Relaxed crystal structures

BaIn2P2 (P21/m), relaxed in r2SCAN:
{"group": "P2_1/m", "cell": {"a": 10.086, "b": 4.206, "c": 13.129, "beta": 94.79}, "sites": [["Ba", "2e", 0.0557, 0.25, 0.3448], ["Ba", "2e", 0.6589, 0.25, 0.9075], ["In", "2e", 0.0524, 0.25, 0.9047], ["In", "2e", 0.2719, 0.25, 0.7833], ["In", "2e", 0.4563, 0.25, 0.3373], ["In", "2e", 0.6884, 0.25, 0.4656], ["P", "2e", 0.1073, 0.25, 0.1047], ["P", "2e", 0.1751, 0.25, 0.5903], ["P", "2e", 0.5784, 0.25, 0.1634], ["P", "2e", 0.7008, 0.25, 0.6644]]}
